Relaxed structures from a DFT study of interstitial H in amorphous In-Ga-Zn oxide (In:Ga:Zn = 2:1:3)

They can include metastable forms and reference structures, such as a clean host or a free molecule. Learned potentials proposed many of the starting structures, and made any amorphous part.

A periodic cell (Ga12HIn24O90Zn36, charge -1), relaxed in HSE06:
163
Lattice="12.5641 0 0 0 12.5641 0 0 0 12.5641" pbc="T T T"
O 2.121 10.024 0.042
H 8.319 1.149 0.089
In 10.117 1.515 0.087
O 8.591 10.201 0.128
O 2.729 2.061 0.327
O 3.806 4.868 0.427
O 10.257 5.662 0.51
O 0.898 6.961 0.459
Zn 4.254 9.645 0.591
In 0.38 8.968 0.74
O 4.1 12.07 0.663
O 6.52 5.513 0.779
O 5.889 2.101 0.908
Ga 0.937 2.114 0.992
Zn 2.61 6.314 0.968
O 3.933 7.755 0.99
O 0.81 0.227 1.083
O 11.614 2.318 1.307
O 8.777 3.397 1.367
Zn 2.304 11.55 1.376
Zn 7.742 1.679 1.563
In 5.286 4.072 1.725
O 11.704 10.404 1.746
O 7.128 8.303 1.755
Zn 8.875 11.115 1.823
Ga 11.776 12.254 1.802
O 9.97 0.149 1.907
Zn 5.317 0.325 1.885
O 6.959 11.756 1.883
Ga 10.509 6.121 2.263
O 11.305 7.797 2.328
O 4.563 9.878 2.635
O 1.464 8.784 2.661
Zn 6.511 9.861 2.696
O 1.209 2.641 2.905
O 2.392 6.027 2.92
In 7.104 6.639 2.945
Zn 11.843 3.331 2.955
O 11.964 5.244 2.964
O 8.992 5.71 3.148
In 3.786 7.898 3.125
Ga 10.894 9.395 3.121
Ga 8.573 3.795 3.19
O 5.088 6.294 3.199
In 0.586 6.946 3.178
O 6.773 4.264 3.286
O 2.433 11.695 3.309
O 7.955 1.759 3.444
O 9.182 9.923 3.366
O 4.139 3.458 3.506
Zn 2.273 4.198 3.483
O 11.952 0.272 3.623
Zn 9.986 1.209 3.625
O 5.202 0.445 3.829
O 10.186 3.154 4.024
Zn 4.27 11.133 4.142
In 1.297 0.752 4.18
In 7.369 0.019 4.446
In 1.479 10.002 4.367
Zn 5.357 4.834 4.514
Ga 4.559 2 4.593
O 11.862 9.976 4.593
O 6.805 10.56 4.571
O 7.159 7.779 4.784
O 3.147 8.808 4.901
Ga 8.371 9.19 4.931
O 9.423 12.557 5.025
O 9.897 7.92 5.085
O 0.259 7.38 5.188
Zn 11.204 11.766 5.174
O 2.89 1.581 5.348
O 1.604 4.848 5.437
O 7.914 5.236 5.711
O 1.244 11.619 5.654
O 5.792 2.57 5.824
O 12.558 2.305 5.913
Zn 10.843 3.293 5.928
Ga 9.357 6.37 5.908
Zn 11.5 8.588 5.983
O 4.995 5.636 6.143
Ga 0.131 5.809 6.061
O 4.322 11.117 6.167
Zn 1.736 2.996 6.251
O 10.905 5.308 6.321
In 7.58 3.443 6.508
Zn 3.174 5.499 6.54
O 7.232 0.092 6.574
O 8.439 9.983 6.626
In 6.521 6.934 6.669
Zn 2.972 12.505 6.662
In 6.446 10.677 6.822
In 3.657 9.18 6.915
Zn 9.304 0.485 7.005
O 9.395 2.566 6.984
O 11.245 12.287 7.068
O 1.608 9.302 7.289
Zn 6.05 1.281 7.408
O 8.553 7.206 7.401
O 5.625 8.739 7.381
Zn 12.337 1.322 7.571
O 2.8 3.836 7.632
In 0.325 11.014 7.587
O 11.429 9.346 7.726
O 3.142 7.053 7.839
O 1.532 0.263 7.897
O 0.399 6.29 7.857
O 4.326 0.804 8.038
Ga 1.444 7.749 8.239
In 9.318 9.198 8.331
O 6.957 2.767 8.387
O 12.132 3.797 8.678
O 6.274 5.944 8.717
Zn 1.367 4.398 8.887
In 11.082 5.599 8.863
O 6.264 11.168 8.935
In 3.789 2.518 8.983
O 9.136 0.757 9.052
O 9.131 4.835 9.15
O 3.76 9.962 9.24
Zn 4.454 11.885 9.323
In 9.042 2.775 9.393
O 12.104 1.127 9.514
In 4.155 6.131 9.454
In 8.129 6.698 9.482
O 10.317 7.551 9.462
Zn 6.402 4.191 9.579
O 7.659 8.707 9.639
O 0.305 10.842 9.717
Zn 7.933 11.911 9.72
Zn 1.357 0.551 9.799
Zn 11.827 9.068 9.79
O 9.63 10.749 9.773
In 5.687 9.2 9.864
Zn 10.802 12.354 9.877
O 2.001 2.528 10.012
O 4.519 4.158 10.029
O 1.16 8.222 9.991
O 2.234 5.47 10.299
Zn 12.244 2.819 10.394
In 2.1 10.151 10.515
O 2.868 12.209 10.624
O 11.756 5.774 10.848
O 4.918 7.425 10.79
O 4.715 1.651 10.856
O 7.408 3.352 11.099
Zn 0.898 6.619 11.131
O 6.991 0.172 11.236
O 10.355 3.001 11.171
Ga 6.383 1.854 11.614
In 2.734 3.777 11.588
O 8.375 6.801 11.602
Zn 10.443 7.151 11.551
Zn 10.22 10.495 11.743
O 11.41 8.893 11.779
O 10.891 12.323 11.886
Ga 3.564 0.722 11.965
O 5.821 9.745 11.958
O 0.642 3.487 12.179
Zn 11.537 4.444 12.308
In 8.305 4.841 12.501
Zn 7.627 8.5 12.458
Zn 6.893 11.28 12.451
Zn 5.21 6.697 12.555

A periodic cell (Ga12HIn24O90Zn36, charge -1), relaxed in r2SCAN:
163
Lattice="12.5641 0 0 0 12.5641 0 0 0 12.5641" pbc="T T T"
In 9.785 1.629 0.035
O 8.583 10.277 0.125
Zn 5.481 7.086 0.189
O 2.787 2.05 0.31
O 3.67 4.877 0.507
O 0.858 6.944 0.482
Zn 4.159 9.81 0.464
O 10.338 5.617 0.56
O 6.513 5.503 0.677
In 0.291 8.942 0.734
O 5.77 2.255 0.799
O 3.952 11.937 0.788
O 0.671 0.367 0.869
Ga 0.921 2.207 0.9
Zn 2.634 6.408 0.908
O 3.873 7.94 0.961
O 11.558 2.614 1.112
Zn 1.991 11.599 1.143
O 8.659 3.149 1.153
O 6.857 8.227 1.183
Ga 11.615 12.319 1.462
O 11.609 10.448 1.563
O 9.869 0.422 1.744
In 5.252 4.169 1.68
Zn 8.897 11.311 1.765
O 6.989 11.778 1.863
Zn 6.623 1.182 2.102
Ga 10.461 6.168 2.312
O 11.235 7.879 2.322
Zn 6.774 9.827 2.364
O 1.529 8.821 2.656
O 4.793 9.939 2.697
Zn 4.265 11.916 2.698
O 1.156 2.726 2.822
Zn 11.782 3.411 2.863
O 8.837 5.61 2.904
O 2.396 6.13 2.922
In 7.232 6.935 2.865
Ga 8.455 3.586 2.98
O 5.215 6.387 3.036
Ga 10.557 9.528 2.962
O 11.887 5.327 3.143
In 3.762 7.9 3.083
O 8.62 8.977 3.148
O 2.302 11.795 3.097
In 0.541 7.022 3.173
H 9.732 11.012 3.165
O 6.695 4.063 3.282
O 11.886 0.279 3.425
O 7.925 1.685 3.442
Zn 2.244 4.273 3.445
O 4.083 3.583 3.542
Zn 9.98 1.197 3.562
O 5.316 0.619 3.688
O 10.125 3.157 3.918
In 1.192 0.836 4.121
In 1.508 10.089 4.273
Zn 5.427 4.976 4.416
O 11.719 9.954 4.431
Ga 4.553 2.087 4.537
In 7.391 0.014 4.59
Zn 4.902 10.198 4.648
O 6.827 10.559 4.713
O 6.891 7.786 4.88
O 3.354 8.944 4.926
O 9.457 0.012 5.03
Ga 8.27 9.018 5.027
Zn 11.237 11.763 5.058
O 0.304 7.436 5.21
O 9.824 7.8 5.2
O 2.902 1.544 5.289
O 1.614 4.859 5.419
O 1.235 11.624 5.58
O 0.049 2.26 5.817
O 5.785 2.474 5.844
Zn 10.872 3.248 5.804
O 7.877 5.278 5.803
Zn 11.456 8.628 5.877
Ga 0.141 5.827 6.023
O 4.96 5.647 6.074
Ga 9.369 6.295 6.118
Zn 1.789 2.999 6.193
In 7.598 3.368 6.355
O 10.942 5.251 6.359
O 4.47 11.098 6.369
Zn 3.17 5.524 6.56
Zn 3.051 12.506 6.633
O 7.351 0.11 6.704
O 8.497 9.948 6.668
In 6.458 6.89 6.761
O 9.434 2.555 6.9
Zn 9.426 0.48 7.026
O 11.323 12.326 6.972
In 6.583 10.733 7.078
In 3.7 9.227 7.164
O 1.631 9.29 7.324
Zn 6.083 1.267 7.449
O 8.491 7.271 7.496
Zn 12.414 1.341 7.558
O 2.87 3.827 7.578
O 5.724 8.78 7.603
In 0.325 11.001 7.553
O 11.45 9.344 7.654
O 0.466 6.237 7.839
O 1.589 0.203 7.87
O 3.218 7.074 7.904
O 4.368 0.762 8.068
O 6.989 2.799 8.33
Ga 1.467 7.71 8.252
In 9.405 9.198 8.391
O 12.213 3.7 8.631
In 11.175 5.534 8.84
O 6.249 5.982 8.789
In 3.95 2.562 8.903
Zn 1.444 4.303 8.892
O 9.288 0.76 9.045
O 9.184 4.847 8.976
O 3.795 10.067 9.247
O 6.44 11.304 9.163
In 9.07 2.792 9.295
O 10.413 7.522 9.428
O 12.234 1.102 9.519
In 8.188 6.666 9.505
Zn 6.464 4.21 9.551
In 4.202 6.174 9.625
Zn 4.593 12.023 9.578
O 0.212 10.806 9.709
Zn 1.532 0.654 9.765
Zn 11.858 8.994 9.786
O 9.718 10.763 9.83
O 2.178 2.538 9.938
In 5.725 9.275 9.921
Zn 8.126 12.029 9.893
O 1.187 8.193 10.01
O 7.75 8.713 9.983
Zn 11.008 12.293 9.963
O 4.603 4.103 10.132
O 2.28 5.468 10.276
Zn 12.209 2.797 10.399
In 2.076 10.212 10.462
O 2.88 12.24 10.733
O 5.022 1.26 10.842
O 11.804 5.653 10.85
O 4.977 7.547 10.902
O 7.495 3.416 11.014
O 10.318 2.978 11.085
Zn 0.915 6.561 11.148
In 2.809 3.763 11.58
O 8.547 6.692 11.563
Zn 10.556 7.026 11.58
O 7.768 0.557 11.699
Ga 6.531 1.966 11.698
O 11.359 8.829 11.755
O 5.57 10.286 11.782
Zn 10.283 10.487 11.796
O 0.721 3.477 12.024
O 10.856 12.373 11.997
Ga 3.728 0.696 12.099
Zn 7.917 8.54 12.085
Zn 11.541 4.3 12.407
Zn 6.918 11.449 12.424
In 8.333 4.829 12.539
O 1.972 10.019 12.54

A periodic cell (Ga12HIn24O90Zn36, charge -1), relaxed in HSE06:
163
Lattice="12.5641 0 0 0 12.5641 0 0 0 12.5641" pbc="T T T"
In 9.804 1.645 0.043
O 8.601 10.259 0.144
Zn 5.488 7.104 0.209
O 2.776 2.044 0.289
O 3.67 4.854 0.509
O 10.312 5.633 0.547
O 0.883 6.96 0.463
Zn 4.166 9.813 0.474
O 6.517 5.513 0.725
In 0.308 8.936 0.718
O 5.789 2.256 0.808
O 3.943 11.939 0.763
O 0.653 0.381 0.868
Ga 0.912 2.214 0.893
Zn 2.645 6.399 0.925
O 3.877 7.939 0.972
O 11.557 2.638 1.101
O 8.661 3.165 1.149
Zn 1.976 11.61 1.123
O 6.889 8.193 1.266
Ga 11.612 12.321 1.484
O 11.673 10.453 1.56
O 9.873 0.442 1.735
In 5.247 4.147 1.67
Zn 8.918 11.296 1.789
O 7.014 11.763 1.902
Zn 6.631 1.164 2.107
Ga 10.465 6.188 2.293
O 11.254 7.89 2.323
Zn 6.79 9.795 2.445
O 1.536 8.815 2.667
O 4.784 9.945 2.705
Zn 4.258 11.913 2.672
O 1.156 2.721 2.816
Zn 11.779 3.421 2.857
O 8.861 5.617 2.908
O 2.369 6.131 2.921
In 7.16 6.786 2.854
Ga 8.456 3.597 2.975
Ga 10.612 9.558 2.968
O 11.891 5.338 3.102
O 5.138 6.382 3.067
In 3.73 7.917 3.083
H 9.893 11.109 3.134
O 2.293 11.803 3.082
In 0.533 7.03 3.187
O 8.708 9.127 3.186
O 6.71 4.155 3.258
O 11.891 0.294 3.431
Zn 2.244 4.272 3.437
O 7.894 1.709 3.468
O 4.09 3.559 3.532
Zn 9.954 1.199 3.558
O 5.306 0.606 3.687
O 10.122 3.153 3.908
In 1.196 0.833 4.107
In 1.514 10.105 4.259
Zn 5.362 4.953 4.421
O 11.761 9.954 4.447
Ga 4.551 2.068 4.536
In 7.383 12.562 4.585
Zn 4.881 10.203 4.661
O 6.801 10.554 4.726
O 6.948 7.745 4.831
O 3.34 8.951 4.925
O 9.438 0.011 5.022
Ga 8.308 8.99 5.02
Zn 11.226 11.766 5.042
O 0.304 7.416 5.215
O 9.843 7.784 5.213
O 2.894 1.545 5.275
O 1.621 4.861 5.429
O 1.253 11.628 5.57
O 0.042 2.265 5.828
O 5.789 2.486 5.827
Zn 10.861 3.253 5.802
O 7.891 5.259 5.811
Zn 11.47 8.62 5.882
Ga 0.147 5.82 6.041
O 4.971 5.646 6.092
Ga 9.374 6.281 6.117
Zn 1.784 3.002 6.185
In 7.595 3.367 6.363
O 10.949 5.246 6.356
O 4.458 11.089 6.393
Zn 3.18 5.52 6.586
Zn 3.035 12.501 6.62
O 7.328 0.09 6.69
In 6.472 6.89 6.736
O 8.484 9.916 6.67
O 9.421 2.553 6.892
Zn 9.415 0.483 7.017
O 11.318 12.3 6.96
In 6.582 10.712 7.068
In 3.701 9.225 7.174
O 1.644 9.291 7.337
Zn 6.081 1.271 7.431
Zn 12.411 1.304 7.537
O 8.486 7.254 7.489
In 0.325 10.991 7.548
O 2.858 3.819 7.584
O 5.716 8.766 7.567
O 11.449 9.343 7.663
O 0.456 6.253 7.847
O 1.581 0.185 7.865
O 3.217 7.07 7.926
O 4.364 0.788 8.063
O 6.992 2.798 8.323
Ga 1.472 7.711 8.258
In 9.4 9.194 8.39
O 12.214 3.737 8.653
O 6.253 5.981 8.785
In 3.926 2.564 8.909
Zn 1.448 4.317 8.903
In 11.167 5.542 8.858
O 9.265 0.773 9.04
O 9.187 4.848 8.997
O 6.428 11.288 9.151
In 9.059 2.798 9.298
O 3.808 10.043 9.267
O 10.398 7.522 9.423
O 12.222 1.107 9.501
Zn 6.454 4.204 9.54
In 8.176 6.67 9.496
Zn 4.583 12.022 9.544
In 4.216 6.175 9.633
O 0.237 10.811 9.695
Zn 1.516 0.647 9.752
Zn 11.86 9.009 9.784
O 9.713 10.764 9.816
O 2.172 2.534 9.946
In 5.735 9.273 9.935
Zn 8.113 12.03 9.89
O 1.185 8.202 10.005
O 7.747 8.711 9.963
Zn 10.975 12.324 9.962
O 4.592 4.103 10.113
O 2.297 5.474 10.288
Zn 12.198 2.798 10.389
In 2.078 10.209 10.455
O 2.881 12.234 10.71
O 5.018 1.266 10.847
O 11.798 5.671 10.854
O 5.01 7.531 10.902
O 7.476 3.421 11.024
O 10.307 2.968 11.077
Zn 0.916 6.568 11.137
In 2.796 3.763 11.579
O 8.517 6.691 11.554
Zn 10.537 7.039 11.566
O 7.745 0.543 11.697
Ga 6.528 1.959 11.7
O 11.363 8.837 11.752
O 5.627 10.222 11.822
Zn 10.279 10.495 11.786
O 0.716 3.481 12.019
O 10.837 12.384 11.99
Ga 3.713 0.695 12.074
Zn 7.903 8.535 12.123
Zn 11.533 4.318 12.399
In 8.317 4.836 12.537
O 1.977 10.021 12.526
Zn 6.939 11.432 12.464

A periodic cell (Ga12HIn24O90Zn36, charge -1), relaxed in r2SCAN:
163
Lattice="12.5641 0 0 0 12.5641 0 0 0 12.5641" pbc="T T T"
In 9.753 1.49 0.047
Zn 5.365 7.032 0.097
O 8.525 10.211 0.072
Zn 3.897 9.764 0.244
O 2.68 2.007 0.253
O 6.392 5.419 0.427
O 3.581 4.857 0.481
O 0.76 6.896 0.499
In 0.257 8.922 0.749
O 0.54 0.333 0.843
O 5.648 2.226 0.754
O 10.155 5.492 0.829
O 3.859 11.911 0.792
O 8.49 2.983 0.938
Zn 2.566 6.387 0.883
O 3.789 7.934 0.91
Ga 0.843 2.169 0.954
O 6.754 8.203 1.01
Zn 1.899 11.617 1.082
O 11.477 2.568 1.244
In 5.2 4.178 1.604
O 6.802 11.652 1.64
Ga 11.579 12.267 1.617
Zn 6.16 9.848 1.652
O 11.604 10.411 1.709
O 9.793 0.205 1.815
Zn 8.693 11.154 1.846
Zn 6.299 0.917 1.973
Ga 9.719 6.562 2.303
O 11.183 7.788 2.345
In 7.207 6.946 2.741
O 1.424 8.758 2.662
O 4.584 9.91 2.737
Zn 4.065 11.841 2.747
O 1.219 2.573 2.834
Ga 8.262 3.172 2.762
O 2.377 6.118 2.873
Zn 11.726 3.419 2.967
O 5.206 6.431 2.959
O 6.894 4.342 3.051
In 0.422 6.86 3.062
In 3.653 7.866 3.056
O 2.137 11.746 3.053
O 7.725 1.458 3.182
Ga 10.838 9.433 3.157
O 9.11 9.99 3.338
O 11.848 0.284 3.511
O 4.165 3.62 3.521
Zn 2.11 4.275 3.533
O 5.169 0.555 3.644
Zn 9.97 1.172 3.571
O 9.872 3.129 3.708
O 12.545 4.926 3.802
H 9.978 4.728 3.963
O 9.976 5.715 3.965
In 1.208 0.821 4.166
Zn 5.491 5.016 4.319
In 1.542 10.043 4.306
Ga 4.576 2.095 4.489
O 11.885 10.031 4.57
Zn 5.017 10.071 4.643
In 7.263 0.208 4.746
O 6.99 8.02 4.71
O 6.81 10.731 4.818
O 3.368 8.903 4.935
Ga 8.301 9.351 4.96
O 9.386 0.092 5.059
O 0.299 7.392 5.126
O 9.829 8.111 5.098
Zn 11.15 11.784 5.111
O 2.978 1.553 5.319
O 1.875 4.847 5.531
O 6.091 2.327 5.586
O 1.37 11.647 5.614
O 7.864 5.392 5.715
Ga 0.179 5.667 5.723
Ga 9.462 6.384 5.736
Zn 11.552 8.555 5.922
O 0.188 2.287 5.989
O 5.087 5.712 5.993
Zn 1.973 3.004 6.256
In 7.737 3.513 6.377
O 4.471 11.063 6.37
O 10.969 5.36 6.455
Zn 3.334 5.549 6.594
In 6.577 7 6.632
Zn 3.068 12.461 6.639
Zn 11.218 3.346 6.678
O 8.492 10.081 6.712
O 7.365 0.163 6.859
O 9.495 2.591 6.993
O 11.335 12.294 6.995
Zn 9.43 0.512 7.065
In 3.704 9.197 7.14
In 6.551 10.786 7.109
O 1.626 9.235 7.299
Zn 6.065 1.398 7.416
O 8.599 7.29 7.379
In 0.344 10.937 7.53
Zn 12.555 1.188 7.589
O 5.747 8.787 7.567
O 3.012 3.849 7.677
O 11.472 9.31 7.661
O 0.535 6.136 7.756
O 3.248 7.085 7.91
O 1.648 0.075 7.975
O 4.384 0.799 8.044
O 6.974 2.906 8.248
Ga 1.454 7.636 8.206
In 9.409 9.188 8.32
O 12.114 3.726 8.569
O 6.235 6.019 8.743
Zn 1.408 4.366 8.765
In 11.166 5.652 8.762
In 3.924 2.517 9.044
O 9.204 4.846 8.982
O 9.303 0.78 9.074
O 3.776 10.065 9.212
O 6.399 11.278 9.219
In 9.041 2.807 9.359
In 8.191 6.654 9.397
O 10.408 7.558 9.442
O 12.22 1.118 9.533
Zn 6.41 4.258 9.511
Zn 4.548 12.014 9.53
In 4.162 6.13 9.609
O 0.158 10.799 9.702
Zn 11.83 8.998 9.796
O 9.695 10.739 9.787
Zn 8.122 12.016 9.794
Zn 1.49 0.643 9.852
O 2.064 2.557 9.927
O 7.71 8.666 9.945
In 5.691 9.238 9.89
Zn 10.99 12.287 9.95
O 1.139 8.156 9.968
O 4.586 4.108 10.205
O 2.203 5.452 10.262
Zn 12.152 2.838 10.391
In 2.03 10.19 10.368
O 2.871 12.208 10.735
O 4.981 1.261 10.824
O 7.453 3.386 10.92
O 11.703 5.617 10.883
O 4.833 7.575 10.856
Zn 0.834 6.53 11.138
O 10.292 2.955 11.157
O 8.582 6.636 11.496
O 7.739 0.566 11.628
In 2.667 3.763 11.585
Zn 10.521 7.024 11.555
Ga 6.505 1.976 11.689
O 11.325 8.825 11.794
O 5.501 10.235 11.8
Zn 10.212 10.471 11.768
Zn 7.914 8.474 11.986
O 10.793 12.326 11.962
Ga 3.706 0.687 12.106
O 0.596 3.471 12.092
Zn 6.954 11.431 12.198
In 8.276 4.777 12.44
Zn 11.403 4.274 12.513
O 1.887 10.014 12.469

A periodic cell (Ga12HIn24O90Zn36, charge -1), relaxed in HSE06:
163
Lattice="12.5641 0 0 0 12.5641 0 0 0 12.5641" pbc="T T T"
In 9.82 1.5 0.068
Zn 5.379 7.038 0.113
O 8.542 10.2 0.062
O 2.648 1.986 0.237
Zn 3.886 9.754 0.237
O 6.37 5.389 0.399
O 3.551 4.814 0.511
O 0.783 6.922 0.498
In 0.26 8.931 0.744
O 5.657 2.204 0.751
O 3.851 11.922 0.776
O 0.497 0.323 0.863
O 8.486 2.946 0.917
O 10.114 5.434 0.872
Zn 2.581 6.384 0.904
O 3.798 7.932 0.929
Ga 0.823 2.164 0.954
O 6.766 8.2 1.024
Zn 1.896 11.638 1.056
O 11.479 2.574 1.246
In 5.202 4.146 1.582
O 6.831 11.637 1.648
Zn 6.162 9.844 1.665
O 11.614 10.397 1.74
O 9.841 0.185 1.818
Zn 8.728 11.134 1.829
Ga 11.622 12.248 1.766
Zn 6.319 0.901 1.974
Ga 9.721 6.53 2.326
O 11.181 7.76 2.361
Ga 8.253 3.153 2.737
O 1.414 8.771 2.662
O 4.585 9.922 2.745
Zn 4.06 11.851 2.725
O 1.214 2.565 2.835
In 7.22 6.971 2.763
O 2.386 6.142 2.889
Zn 11.716 3.44 2.967
O 6.876 4.305 3.024
O 5.228 6.466 2.972
O 2.13 11.761 3.04
In 0.437 6.878 3.072
In 3.665 7.874 3.064
O 7.739 1.437 3.195
Ga 10.838 9.399 3.175
O 9.118 9.973 3.344
O 4.166 3.618 3.509
Zn 2.108 4.286 3.528
O 11.862 0.298 3.578
O 5.172 0.557 3.64
Zn 9.944 1.169 3.586
O 9.862 3.124 3.678
O 12.558 4.945 3.789
H 9.947 4.708 3.978
O 9.969 5.69 3.987
In 1.237 0.828 4.167
Zn 5.48 5.023 4.297
In 1.545 10.057 4.289
Ga 4.59 2.102 4.479
O 11.89 10.024 4.571
In 7.267 0.179 4.739
O 7.006 8.013 4.726
Zn 5.011 10.076 4.652
O 6.809 10.72 4.823
O 3.358 8.913 4.927
Ga 8.307 9.342 4.968
O 9.383 0.074 5.064
O 0.308 7.391 5.127
O 9.838 8.104 5.114
Zn 11.148 11.767 5.14
O 2.987 1.56 5.307
O 1.878 4.853 5.532
O 6.087 2.355 5.583
O 1.376 11.646 5.599
O 7.87 5.39 5.733
Ga 0.187 5.672 5.721
Ga 9.464 6.38 5.748
Zn 11.565 8.553 5.927
O 0.186 2.31 6.007
O 5.099 5.71 5.988
Zn 1.976 3.011 6.249
In 7.728 3.52 6.384
O 4.473 11.054 6.383
O 10.984 5.378 6.464
Zn 3.35 5.54 6.604
In 6.578 6.995 6.636
Zn 3.08 12.466 6.632
Zn 11.218 3.368 6.713
O 8.48 10.064 6.715
O 7.339 0.152 6.835
Zn 9.42 0.538 7.05
O 9.488 2.608 6.967
O 11.339 12.276 7.011
In 3.708 9.195 7.146
In 6.551 10.773 7.112
O 1.642 9.232 7.307
Zn 6.066 1.41 7.4
O 8.591 7.288 7.39
In 0.36 10.931 7.53
Zn 0.007 1.167 7.561
O 5.738 8.78 7.554
O 2.998 3.846 7.685
O 11.478 9.317 7.663
O 0.536 6.151 7.766
O 3.255 7.075 7.926
O 1.659 0.062 7.959
O 4.388 0.826 8.049
O 6.978 2.913 8.243
Ga 1.469 7.636 8.213
In 9.411 9.182 8.309
O 12.114 3.76 8.586
Zn 1.41 4.395 8.773
In 11.168 5.665 8.773
O 6.239 6.018 8.757
O 9.268 0.812 9.044
O 9.214 4.854 8.993
In 3.902 2.521 9.052
O 3.78 10.049 9.221
O 6.389 11.263 9.207
In 9.028 2.825 9.376
In 8.183 6.652 9.401
O 10.409 7.569 9.43
O 12.222 1.126 9.496
Zn 6.395 4.249 9.512
Zn 4.547 12.017 9.514
In 4.166 6.133 9.625
O 9.678 10.739 9.741
O 0.195 10.806 9.683
Zn 1.482 0.631 9.833
Zn 11.843 9.024 9.785
Zn 8.111 12.032 9.795
O 2.06 2.553 9.939
In 5.689 9.235 9.899
Zn 10.936 12.339 9.885
O 1.145 8.165 9.965
O 7.694 8.648 9.952
O 4.57 4.113 10.189
O 2.21 5.456 10.285
Zn 12.15 2.829 10.379
In 2.038 10.188 10.362
O 2.871 12.203 10.722
O 4.966 1.279 10.821
O 7.449 3.381 10.922
O 11.699 5.651 10.892
O 4.84 7.569 10.86
O 10.296 2.96 11.15
Zn 0.838 6.548 11.142
O 8.594 6.622 11.498
Zn 10.513 7.07 11.506
O 7.701 0.537 11.593
In 2.641 3.757 11.594
Ga 6.508 1.96 11.682
Zn 10.209 10.509 11.731
O 11.335 8.858 11.787
O 5.504 10.21 11.814
O 10.73 12.369 11.855
Zn 7.912 8.467 11.99
Ga 3.698 0.691 12.087
O 0.581 3.466 12.093
Zn 6.956 11.412 12.211
Zn 11.389 4.293 12.486
In 8.262 4.769 12.454
O 1.885 10.017 12.458

A periodic cell (Ga12In24O90Zn36), relaxed in r2SCAN:
162
Lattice="12.5641 0 0 0 12.5641 0 0 0 12.5641" pbc="T T T"
In 9.758 1.525 0.103
O 8.565 10.205 0.109
Zn 5.552 7.054 0.189
O 2.763 2.04 0.314
O 3.768 4.89 0.444
Zn 4.028 9.775 0.399
O 0.921 6.921 0.467
O 10.259 5.587 0.678
O 5.778 2.266 0.837
O 6.627 5.522 0.782
In 0.296 8.889 0.766
O 3.926 11.906 0.791
O 0.649 0.323 0.867
Ga 0.902 2.163 0.918
Zn 2.702 6.402 0.874
O 3.969 7.909 0.989
O 11.523 2.507 1.162
O 8.674 3.102 1.155
Zn 1.964 11.569 1.162
O 7.041 8.131 1.307
Ga 11.605 12.266 1.491
In 5.277 4.181 1.701
O 11.651 10.41 1.701
O 9.812 0.207 1.828
O 6.89 11.671 1.805
Zn 8.803 11.122 1.859
Zn 6.416 9.775 1.976
Zn 6.483 1.01 2.065
Ga 10.545 6.137 2.398
O 11.388 7.828 2.35
O 1.6 8.783 2.698
Zn 4.198 11.897 2.723
O 1.179 2.678 2.837
O 4.664 9.926 2.756
Zn 11.79 3.341 2.894
O 2.467 6.051 2.88
In 7.213 6.656 2.875
Ga 8.417 3.311 2.983
O 11.991 5.246 3.131
O 5.181 6.303 3.088
In 3.775 7.852 3.121
O 2.263 11.789 3.107
O 6.888 4.283 3.235
In 0.654 6.948 3.199
Ga 10.889 9.424 3.16
O 9.139 9.915 3.337
O 7.829 1.567 3.363
Zn 2.291 4.209 3.444
O 11.893 0.262 3.46
O 4.18 3.548 3.536
O 9.109 5.977 3.474
Zn 10.01 1.101 3.578
O 5.283 0.559 3.737
O 10.083 3.067 3.896
In 1.202 0.828 4.168
In 1.611 10.08 4.335
Zn 5.467 4.886 4.503
Ga 4.573 2.055 4.577
O 11.946 10.019 4.568
In 7.37 0.01 4.653
O 7.148 7.855 4.73
Zn 4.923 10.181 4.694
O 6.806 10.58 4.806
O 3.397 8.899 4.983
Ga 8.353 9.27 4.977
O 9.445 12.522 5.037
O 9.933 8.077 5.103
Zn 11.263 11.789 5.122
O 0.345 7.422 5.211
O 2.917 1.579 5.318
O 1.634 4.867 5.399
Ga 9.336 6.377 5.554
O 1.363 11.66 5.637
O 0.042 2.279 5.828
O 5.862 2.572 5.797
Zn 10.862 3.276 5.794
O 7.799 5.332 5.771
Ga 0.113 5.794 5.983
O 4.953 5.809 6.031
Zn 11.575 8.626 5.981
O 10.879 5.296 6.142
Zn 1.782 3.023 6.201
O 4.462 11.089 6.422
In 7.675 3.481 6.499
Zn 3.183 5.56 6.549
In 6.546 6.977 6.673
O 8.515 10.061 6.713
Zn 3.034 12.504 6.661
O 7.336 0.146 6.753
O 9.466 2.536 6.912
Zn 9.42 0.472 7.046
O 11.341 12.358 7.003
In 6.57 10.758 7.133
In 3.709 9.202 7.204
Zn 6.066 1.35 7.414
O 8.573 7.289 7.363
O 1.634 9.309 7.352
Zn 12.395 1.403 7.608
O 2.86 3.865 7.585
O 5.746 8.782 7.599
In 0.357 11.048 7.583
O 11.49 9.371 7.72
O 0.404 6.236 7.81
O 1.578 0.271 7.92
O 3.177 7.079 7.929
O 4.376 0.79 8.064
Ga 1.419 7.707 8.246
In 9.412 9.167 8.345
O 7 2.799 8.373
O 12.175 3.711 8.635
O 6.248 5.971 8.735
In 11.124 5.546 8.813
In 3.894 2.566 8.911
Zn 1.412 4.32 8.89
O 9.162 4.798 8.962
O 9.294 0.741 9.073
O 6.421 11.286 9.24
O 3.818 10.042 9.302
In 9.067 2.76 9.366
In 8.192 6.659 9.388
O 10.407 7.511 9.435
O 12.193 1.136 9.578
Zn 6.446 4.229 9.561
In 4.198 6.158 9.606
Zn 4.573 12.039 9.564
O 0.209 10.843 9.744
Zn 1.485 0.666 9.824
Zn 11.836 9.022 9.807
O 9.738 10.732 9.836
Zn 8.144 11.986 9.865
O 2.134 2.557 9.963
O 1.143 8.185 10.009
O 7.758 8.681 9.962
In 5.738 9.244 9.964
Zn 11.022 12.27 9.992
O 4.587 4.093 10.127
O 2.257 5.464 10.281
Zn 12.162 2.843 10.436
In 2.058 10.194 10.454
O 2.861 12.225 10.733
O 5.009 1.225 10.878
O 11.742 5.611 10.879
O 5.013 7.486 10.915
O 7.451 3.398 11.027
Zn 0.865 6.534 11.138
O 10.266 2.968 11.18
O 8.546 6.618 11.49
In 2.776 3.769 11.6
Zn 10.524 7.013 11.555
O 7.774 0.559 11.723
Ga 6.506 1.946 11.722
O 11.356 8.807 11.795
Zn 10.253 10.452 11.801
O 5.654 10.11 11.93
Ga 3.691 0.675 12.109
O 0.68 3.483 12.092
Zn 7.96 8.462 12.06
O 10.85 12.32 12.051
Zn 6.969 11.43 12.344
Zn 11.486 4.276 12.481
In 8.358 4.756 12.473
O 1.973 9.981 12.547
